Relaxed structures: I4/mmm Na2HgO2(001) on Pnma GaO2H(100)

6 cells of Na2HgO2(001) on 5 of GaO2H(100), with [2-10] along [02-1]; the film is strained by −0.3% and −0.9% in the plane and +0.4% along its normal. The learned potential PET-MAD placed the film on the substrate, for up to three pairs of terminations. DFT then relaxed up to 6 Å on each side of the interface, with the rest of the substrate held and the rest of the film rigid, and the same atoms of each slab alone.

The interface (40 Ga, 40 H, 18 Hg, 36 Na and 116 O atoms), relaxed in r2SCAN+rVV10:
250
Lattice="-5.936 4.4792 0 -2.968 -8.9584 0 0 0 51.84" pbc="T T F"
O -8.161 -3.882 6.51
O -5.193 -3.882 6.51
O -2.225 -3.882 6.51
O -5.193 0.598 6.51
O -2.225 0.598 6.51
H -8.161 -2.917 6.677
H -5.193 -2.918 6.677
H -2.225 -2.918 6.677
H -5.193 1.562 6.677
H -2.225 1.562 6.677
Ga -6.679 -4.708 7.504
Ga -3.711 -4.708 7.504
Ga -6.679 -0.228 7.504
Ga -3.711 -0.228 7.504
Ga -0.743 -0.229 7.504
O -5.195 -5.916 7.884
O -2.227 -5.916 7.884
O -5.195 -1.436 7.884
O -2.227 -1.436 7.884
O -5.195 3.043 7.884
O -3.712 -8.104 9.06
O -6.68 -3.625 9.06
O -3.712 -3.625 9.06
O -6.68 0.855 9.06
O -3.712 0.855 9.06
Ga -5.196 -6.961 9.504
Ga -8.164 -2.482 9.504
Ga -5.196 -2.482 9.504
Ga -2.228 -2.482 9.504
Ga -5.196 1.997 9.504
H -6.679 -4.894 10.036
H -3.711 -4.894 10.036
H -6.679 -0.415 10.036
H -3.711 -0.415 10.036
H -0.743 -0.415 10.036
O -6.677 -5.842 10.362
O -3.709 -5.842 10.362
O -6.677 -1.363 10.362
O -3.709 -1.363 10.362
O -0.742 -1.363 10.362
O -8.162 -3.127 11.464
O -5.194 -3.127 11.464
O -2.226 -3.127 11.464
O -5.194 1.352 11.464
O -2.226 1.352 11.464
H -8.162 -4.073 11.811
H -5.194 -4.073 11.811
H -2.226 -4.073 11.811
H -5.194 0.406 11.811
H -2.226 0.406 11.811
Ga -3.71 -6.479 12.314
Ga -6.678 -2 12.314
Ga -3.71 -2 12.314
Ga -0.742 -2 12.314
Ga -3.71 2.479 12.314
O -5.194 -5.344 12.805
O -2.226 -5.344 12.805
O -5.194 -0.865 12.805
O -2.226 -0.865 12.805
O -5.194 3.614 12.805
O -3.71 -7.584 13.908
O -6.678 -3.104 13.908
O -3.71 -3.104 13.908
O -6.678 1.375 13.908
O -3.71 1.375 13.908
Ga -8.162 -4.239 14.4
Ga -5.194 -4.239 14.4
Ga -2.226 -4.239 14.4
Ga -5.194 0.24 14.4
Ga -2.226 0.24 14.4
H -3.71 -6.312 14.902
H -6.678 -1.833 14.902
H -3.71 -1.833 14.902
H -0.742 -1.833 14.902
H -3.71 2.646 14.902
O -6.678 -5.367 15.249
O -3.71 -5.367 15.249
O -6.678 -0.887 15.249
O -3.71 -0.887 15.249
O -0.742 -0.887 15.249
O -8.162 -3.592 16.346
O -5.194 -3.592 16.346
O -2.226 -3.592 16.346
O -5.194 0.887 16.346
O -2.226 0.887 16.346
H -5.194 -7.125 16.693
H -8.162 -2.646 16.693
H -5.194 -2.646 16.693
H -2.226 -2.646 16.693
H -5.194 1.833 16.693
Ga -6.678 -4.719 17.195
Ga -3.71 -4.719 17.195
Ga -6.678 -0.24 17.195
Ga -3.71 -0.24 17.195
Ga -0.742 -0.24 17.195
O -5.194 -5.854 17.687
O -2.226 -5.854 17.687
O -5.194 -1.375 17.687
O -2.226 -1.375 17.687
O -5.194 3.105 17.687
O -3.71 -8.094 18.79
O -6.678 -3.614 18.79
O -3.71 -3.614 18.79
O -6.678 0.865 18.79
O -3.71 0.865 18.79
Ga -5.194 -6.959 19.281
Ga -8.162 -2.479 19.281
Ga -5.194 -2.479 19.281
Ga -2.226 -2.479 19.281
Ga -5.194 2 19.281
H -6.678 -4.886 19.784
H -3.71 -4.886 19.784
H -6.678 -0.406 19.784
H -3.71 -0.406 19.784
H -0.742 -0.406 19.784
O -6.678 -5.831 20.131
O -3.71 -5.831 20.131
O -6.678 -1.352 20.131
O -3.71 -1.352 20.131
O -0.742 -1.352 20.131
O -8.161 -3.115 21.237
O -5.213 -3.125 21.211
O -2.197 -3.13 21.209
O -5.19 1.367 21.23
O -2.225 1.378 21.236
H -8.164 -4.063 21.549
H -5.198 0.41 21.535
H -2.215 0.424 21.545
H -5.187 -4.061 21.558
H -2.224 -4.07 21.552
Ga -3.707 -1.987 22.034
Ga -3.705 -6.475 22.135
Ga -6.682 -2.013 22.091
Ga -0.735 -2.023 22.087
Ga -3.691 2.488 22.106
O -5.205 -0.851 22.5
O -2.208 -0.861 22.507
O -5.175 -5.34 22.604
O -2.224 -5.348 22.59
O -5.184 3.599 22.55
O -3.691 -3.006 23.587
O -3.7 -7.595 23.689
O -6.649 -3.067 23.719
O -6.688 1.412 23.738
O -3.71 1.402 23.71
Ga -8.144 -4.266 24.094
Ga -5.204 0.201 24.06
Ga -2.216 0.202 24.057
Ga -2.262 -4.27 24.169
Ga -5.101 -4.232 24.171
H -6.626 -1.66 24.673
H -3.722 -1.627 24.728
H -0.756 -1.635 24.746
H -6.655 -6.079 24.897
O -6.636 -0.737 25.037
O -3.712 -0.685 25.039
O -6.666 -5.117 25.09
O -0.739 -0.699 25.07
O -3.673 -4.697 25.342
H -3.724 -5.168 26.904
Na -2.974 -2.995 27.194
Na -7.327 -1.723 27.216
Na -6.121 -4.757 27.319
Na -4.517 -0.27 27.323
Na -1.563 1.093 27.277
Na -6.001 2.84 27.319
O -3.828 -5.751 27.706
O -3.804 1.962 27.731
O -8.218 -3.907 27.763
O -5.183 -2.6 27.752
O -6.832 0.506 27.765
O -2.283 -0.968 27.862
Hg -3.71 -5.288 29.672
Hg -8.181 -3.781 29.729
Hg -5.178 -2.388 29.719
Hg -6.726 0.661 29.73
Hg -3.734 2.113 29.701
Hg -2.236 -0.841 29.817
O -3.669 -5.157 31.625
O -8.142 -3.682 31.71
O -5.161 -2.211 31.694
O -6.643 0.779 31.708
O -3.665 2.279 31.678
O -2.194 -0.713 31.785
Na -4.432 -7.454 32.083
Na -5.929 -4.454 32.071
Na -2.931 -2.945 32.096
Na -7.372 -1.471 32.074
Na -4.429 0.021 32.082
Na -5.901 3.007 32.083
Na -3.681 -5.202 34.02
Na -8.133 -3.709 34.02
Na -5.165 -2.216 34.02
Na -2.197 -0.723 34.02
Na -6.649 0.77 34.02
Na -3.681 2.264 34.02
O -4.424 -7.441 34.397
O -5.908 -4.455 34.397
O -2.94 -2.962 34.397
O -7.392 -1.469 34.397
O -4.424 0.024 34.397
O -5.908 3.01 34.397
Hg -4.426 -7.442 36.395
Hg -5.91 -4.456 36.395
Hg -2.942 -2.963 36.395
Hg -7.394 -1.469 36.395
Hg -4.426 0.024 36.395
Hg -5.91 3.01 36.395
O -4.424 -7.442 38.392
O -5.908 -4.456 38.392
O -2.94 -2.963 38.392
O -7.392 -1.47 38.392
O -4.424 0.023 38.392
O -5.908 3.009 38.392
Na -3.682 -5.202 38.769
Na -8.133 -3.709 38.769
Na -5.165 -2.216 38.769
Na -2.197 -0.723 38.769
Na -6.649 0.77 38.769
Na -3.682 2.263 38.769
Na -4.423 -7.441 40.7
Na -5.907 -4.455 40.7
Na -2.939 -2.962 40.7
Na -7.391 -1.469 40.7
Na -4.423 0.024 40.7
Na -5.907 3.01 40.7
O -3.684 -5.202 41.061
O -8.136 -3.709 41.061
O -5.168 -2.216 41.061
O -2.2 -0.723 41.061
O -6.652 0.771 41.061
O -3.684 2.264 41.061
Hg -3.682 -5.203 43.045
Hg -8.134 -3.71 43.045
Hg -5.166 -2.217 43.045
Hg -2.198 -0.724 43.045
Hg -6.65 0.769 43.045
Hg -3.682 2.263 43.045
O -3.675 -5.204 45.037
O -8.127 -3.711 45.037
O -5.159 -2.218 45.037
O -2.191 -0.725 45.037
O -6.643 0.768 45.037
O -3.675 2.261 45.037
Na -4.419 -7.443 45.359
Na -5.903 -4.457 45.359
Na -2.935 -2.964 45.359
Na -7.387 -1.471 45.359
Na -4.419 0.023 45.359
Na -5.903 3.009 45.359

The strained slab of I4/mmm Na2HgO2(001) alone (18 Hg, 36 Na and 36 O atoms), relaxed in r2SCAN+rVV10:
90
Lattice="-5.936 4.4792 0 -2.968 -8.9584 0 0 0 32" pbc="T T F"
Na -4.386 -7.429 7.022
Na -5.87 -4.443 7.022
Na -2.902 -2.95 7.022
Na -7.354 -1.457 7.022
Na -4.386 0.036 7.022
Na -5.87 3.023 7.022
O -3.644 -5.19 7.354
O -8.096 -3.697 7.355
O -5.128 -2.204 7.354
O -2.16 -0.71 7.354
O -6.612 0.783 7.355
O -3.644 2.276 7.354
Hg -3.648 -5.189 9.337
Hg -8.1 -3.696 9.338
Hg -5.131 -2.203 9.337
Hg -2.163 -0.71 9.337
Hg -6.616 0.783 9.337
Hg -3.648 2.276 9.337
O -3.652 -5.189 11.315
O -8.104 -3.696 11.315
O -5.136 -2.203 11.315
O -2.168 -0.709 11.314
O -6.62 0.784 11.315
O -3.652 2.277 11.315
Na -4.393 -7.429 11.696
Na -5.877 -4.443 11.696
Na -2.909 -2.95 11.695
Na -7.361 -1.456 11.696
Na -4.393 0.037 11.695
Na -5.877 3.023 11.696
Na -3.651 -5.189 13.627
Na -8.104 -3.696 13.627
Na -5.136 -2.203 13.627
Na -2.168 -0.71 13.627
Na -6.62 0.783 13.627
Na -3.651 2.277 13.627
O -4.394 -7.428 14.004
O -5.878 -4.442 14.004
O -2.91 -2.949 14.004
O -7.362 -1.456 14.004
O -4.394 0.037 14.004
O -5.878 3.023 14.004
Hg -4.396 -7.429 16.001
Hg -5.88 -4.443 16.001
Hg -2.912 -2.95 16.001
Hg -7.364 -1.456 16.001
Hg -4.396 0.036 16.001
Hg -5.88 3.023 16.001
O -4.394 -7.429 17.999
O -5.878 -4.443 17.999
O -2.91 -2.95 17.999
O -7.362 -1.457 17.999
O -4.394 0.036 17.999
O -5.878 3.022 17.999
Na -3.652 -5.189 18.375
Na -8.104 -3.696 18.375
Na -5.136 -2.203 18.375
Na -2.168 -0.71 18.375
Na -6.62 0.783 18.375
Na -3.652 2.276 18.375
Na -4.394 -7.428 20.307
Na -5.878 -4.442 20.307
Na -2.909 -2.949 20.307
Na -7.362 -1.456 20.307
Na -4.394 0.037 20.307
Na -5.878 3.023 20.307
O -3.654 -5.189 20.668
O -8.106 -3.696 20.668
O -5.138 -2.203 20.668
O -2.17 -0.71 20.668
O -6.622 0.784 20.668
O -3.654 2.277 20.668
Hg -3.652 -5.19 22.651
Hg -8.104 -3.697 22.651
Hg -5.136 -2.204 22.651
Hg -2.168 -0.711 22.651
Hg -6.62 0.783 22.651
Hg -3.652 2.276 22.651
O -3.645 -5.191 24.644
O -8.097 -3.698 24.644
O -5.129 -2.205 24.644
O -2.161 -0.712 24.644
O -6.613 0.781 24.644
O -3.645 2.275 24.644
Na -4.389 -7.43 24.965
Na -5.873 -4.444 24.965
Na -2.905 -2.951 24.965
Na -7.357 -1.458 24.965
Na -4.389 0.036 24.965
Na -5.873 3.022 24.965
